Relaxed structures from a DFT study of Te on Si's site next to interstitial H in Si (Fd-3m)

They can include metastable forms, forms that only their symmetry keeps from distorting, and reference structures, such as a clean host or a free molecule. Many lattices were held, and may come from another functional. Learned potentials proposed many of the starting structures, and made any amorphous part.

A supercell with the defect (1 H, 63 Si and 1 Te atoms, charge +1), relaxed in r2SCAN:
65
Lattice="10.8884 0 0 0 0 10.8885 0 -10.8885 0" pbc="T T T"
Si 0.664 -10.21 0.688
Si 3.408 -7.479 0.696
Si 8.858 -7.469 0.681
Si 0.664 -4.774 0.688
Si 6.121 -4.779 0.682
Si 8.864 -2.043 0.682
Si 6.251 -10.111 0.786
Si 3.302 -2.16 0.799
Si 10.205 -8.838 2.04
Si 2.036 -6.126 2.043
Si 7.491 -6.126 2.042
Si 10.212 -3.407 2.046
Si 4.756 -8.83 2.067
Si 4.785 -3.431 2.07
Si 2.016 -0.665 2.066
Si 7.51 -0.707 2.064
Si 3.4 -10.211 3.41
Si 8.83 -10.19 3.391
Si 0.677 -7.489 3.404
Si 6.125 -7.47 3.409
Si 3.38 -4.759 3.401
Si 8.846 -4.767 3.405
Si 0.662 -2.047 3.415
Si 6.12 -2.042 3.418
Si 4.758 -6.095 4.736
Si 10.178 -0.662 4.725
Si 2.044 -8.841 4.757
Si 7.483 -8.834 4.759
Si 10.208 -6.125 4.764
Si 2.035 -3.402 4.766
Si 7.492 -3.403 4.763
Si 4.76 -0.68 4.766
Si 0.646 -10.218 6.082
Si 6.13 -10.211 6.11
Si 8.844 -7.486 6.125
Si 3.423 -7.447 6.085
Si 0.678 -4.766 6.129
Si 6.128 -4.77 6.109
Si 3.409 -2.057 6.119
Si 8.859 -2.043 6.107
Si 4.824 -8.787 7.425
Si 1.974 -0.738 7.415
H 2.013 -8.898 7.537
Si 10.216 -8.835 7.475
Si 2.044 -6.12 7.481
Si 7.485 -6.12 7.475
Si 4.758 -3.429 7.469
Si 10.206 -3.4 7.479
Si 7.52 -0.655 7.454
Si 2.939 -9.754 8.394
Si 6.251 -2.147 8.749
Si 8.864 -10.199 8.837
Si 6.13 -7.472 8.85
Si 3.401 -4.772 8.849
Si 8.832 -4.752 8.83
Si 0.645 -7.442 8.86
Si 0.665 -2.047 8.85
Te 4.708 -0.618 10.145
Si 7.519 -8.817 10.181
Si 4.76 -6.127 10.209
Si 10.179 -6.084 10.192
Si 2.017 -3.427 10.192
Si 7.511 -3.426 10.234
Si 10.207 -0.675 10.203
Si 1.974 -8.777 10.266

A supercell with the defect (1 H, 63 Si and 1 Te atoms, charge +1), relaxed in HSE06:
65
Lattice="10.8884 0 0 0 0 10.8885 0 -10.8885 0" pbc="T T T"
Si 0.663 -10.211 0.688
Si 3.407 -7.479 0.696
Si 8.858 -7.469 0.681
Si 0.665 -4.774 0.688
Si 6.122 -4.78 0.683
Si 8.864 -2.044 0.682
Si 6.248 -10.114 0.784
Si 3.306 -2.157 0.796
Si 10.205 -8.838 2.04
Si 2.036 -6.126 2.044
Si 7.491 -6.127 2.042
Si 10.212 -3.407 2.047
Si 4.755 -8.83 2.067
Si 4.786 -3.431 2.069
Si 2.017 -0.665 2.065
Si 7.511 -0.707 2.064
Si 3.4 -10.211 3.411
Si 8.831 -10.19 3.391
Si 0.678 -7.49 3.405
Si 6.124 -7.471 3.41
Si 3.38 -4.759 3.401
Si 8.847 -4.768 3.405
Si 0.663 -2.047 3.415
Si 6.121 -2.043 3.418
Si 4.756 -6.096 4.737
Si 10.179 -0.662 4.725
Si 2.045 -8.842 4.76
Si 7.484 -8.835 4.759
Si 10.209 -6.125 4.765
Si 2.035 -3.403 4.766
Si 7.492 -3.404 4.763
Si 4.76 -0.68 4.766
Si 0.648 -10.218 6.084
Si 6.13 -10.212 6.11
Si 8.844 -7.487 6.126
Si 3.422 -7.449 6.088
Si 0.678 -4.767 6.13
Si 6.127 -4.771 6.11
Si 3.409 -2.056 6.118
Si 8.859 -2.044 6.108
Si 4.825 -8.787 7.426
Si 1.975 -0.738 7.416
H 2.006 -8.882 7.521
Si 10.217 -8.836 7.476
Si 2.044 -6.122 7.482
Si 7.485 -6.121 7.475
Si 4.757 -3.429 7.469
Si 10.207 -3.401 7.478
Si 7.519 -0.655 7.455
Si 2.931 -9.745 8.384
Si 8.863 -10.2 8.838
Si 3.401 -4.773 8.85
Si 8.832 -4.752 8.83
Si 6.248 -2.146 8.753
Si 6.129 -7.471 8.851
Si 0.646 -7.445 8.861
Si 0.664 -2.047 8.851
Te 4.71 -0.618 10.145
Si 7.519 -8.818 10.181
Si 4.761 -6.127 10.209
Si 10.18 -6.084 10.192
Si 2.018 -3.426 10.191
Si 7.511 -3.426 10.235
Si 10.207 -0.675 10.203
Si 1.974 -8.777 10.266

A supercell with the defect (1 H, 63 Si and 1 Te atoms, charge +1), relaxed in PBEsol:
65
Lattice="10.8884 0 0 0 0 10.8885 0 -10.8885 0" pbc="T T T"
Si 0.664 -10.214 0.69
Si 3.412 -7.483 0.701
Si 8.863 -7.47 0.68
Si 0.665 -4.776 0.688
Si 6.123 -4.783 0.683
Si 8.869 -2.047 0.685
Si 6.25 -10.113 0.78
Si 3.308 -2.157 0.795
Si 10.207 -8.838 2.04
Si 2.036 -6.128 2.043
Si 7.494 -6.129 2.042
Si 10.216 -3.41 2.05
Si 4.759 -8.835 2.07
Si 4.79 -3.431 2.069
Si 2.018 -0.668 2.066
Si 7.508 -0.712 2.061
Si 3.399 -10.213 3.412
Si 8.824 -10.187 3.385
Si 0.678 -7.491 3.407
Si 6.123 -7.469 3.41
Si 3.375 -4.755 3.398
Si 8.846 -4.768 3.406
Si 0.662 -2.047 3.418
Si 6.121 -2.043 3.421
Si 4.753 -6.095 4.736
Si 10.177 -0.655 4.72
Si 2.046 -8.842 4.76
Si 7.482 -8.832 4.759
Si 10.208 -6.125 4.766
Si 2.034 -3.402 4.769
Si 7.494 -3.403 4.764
Si 4.758 -0.682 4.767
Si 0.652 -10.216 6.085
Si 6.133 -10.215 6.109
Si 3.425 -7.454 6.092
Si 8.846 -7.489 6.127
Si 0.68 -4.769 6.132
Si 6.128 -4.771 6.108
Si 3.413 -2.062 6.122
Si 8.865 -2.043 6.107
Si 4.832 -8.793 7.43
Si 1.975 -0.743 7.415
H 1.97 -8.878 7.516
Si 10.223 -8.835 7.475
Si 2.047 -6.125 7.482
Si 7.485 -6.121 7.473
Si 4.761 -3.432 7.473
Si 10.209 -3.401 7.478
Si 7.524 -0.655 7.453
Si 2.932 -9.75 8.388
Si 8.866 -10.198 8.835
Si 8.826 -4.746 8.827
Si 6.25 -2.142 8.752
Si 6.131 -7.469 8.853
Si 0.65 -7.445 8.86
Si 3.4 -4.774 8.851
Si 0.664 -2.047 8.854
Te 4.688 -0.594 10.122
Si 7.522 -8.816 10.179
Si 4.759 -6.128 10.211
Si 10.178 -6.079 10.187
Si 2.019 -3.427 10.192
Si 7.508 -3.423 10.239
Si 10.205 -0.674 10.203
Si 1.975 -8.777 10.272

A supercell with the defect (1 H, 63 Si and 1 Te atoms, charge +1), relaxed in RPBE:
65
Lattice="10.8884 0 0 0 0 10.8885 0 -10.8885 0" pbc="T T T"
Si 0.663 -10.213 0.69
Si 3.411 -7.48 0.699
Si 8.861 -7.469 0.68
Si 0.664 -4.776 0.689
Si 6.122 -4.781 0.683
Si 8.867 -2.045 0.683
Si 6.25 -10.111 0.783
Si 3.304 -2.158 0.796
Si 10.206 -8.838 2.04
Si 2.036 -6.127 2.044
Si 7.493 -6.128 2.042
Si 10.213 -3.409 2.049
Si 4.757 -8.832 2.069
Si 4.788 -3.43 2.069
Si 2.017 -0.667 2.067
Si 7.509 -0.711 2.062
Si 3.4 -10.212 3.411
Si 8.827 -10.188 3.387
Si 0.678 -7.49 3.406
Si 6.124 -7.469 3.41
Si 3.378 -4.757 3.399
Si 8.847 -4.768 3.406
Si 0.662 -2.047 3.417
Si 6.121 -2.043 3.419
Si 4.755 -6.095 4.737
Si 10.178 -0.659 4.723
Si 2.045 -8.842 4.759
Si 7.483 -8.833 4.759
Si 10.209 -6.126 4.766
Si 2.034 -3.402 4.768
Si 7.493 -3.403 4.764
Si 4.759 -0.681 4.767
Si 0.65 -10.217 6.085
Si 6.133 -10.213 6.108
Si 3.424 -7.451 6.09
Si 8.845 -7.488 6.127
Si 0.679 -4.767 6.131
Si 6.128 -4.771 6.108
Si 3.412 -2.06 6.12
Si 8.862 -2.043 6.106
Si 4.83 -8.79 7.428
Si 1.975 -0.744 7.416
H 1.989 -8.885 7.524
Si 10.22 -8.836 7.476
Si 2.045 -6.123 7.482
Si 7.485 -6.121 7.474
Si 4.759 -3.432 7.471
Si 10.207 -3.401 7.478
Si 7.522 -0.654 7.454
Si 2.935 -9.751 8.39
Si 6.25 -2.144 8.75
Si 8.865 -10.199 8.836
Si 8.829 -4.748 8.828
Si 6.131 -7.47 8.852
Si 0.649 -7.445 8.86
Si 3.401 -4.773 8.85
Si 0.664 -2.049 8.853
Te 4.689 -0.597 10.125
Si 7.522 -8.816 10.18
Si 4.759 -6.128 10.21
Si 10.179 -6.082 10.189
Si 2.018 -3.429 10.193
Si 7.509 -3.424 10.238
Si 10.207 -0.675 10.203
Si 1.975 -8.777 10.272
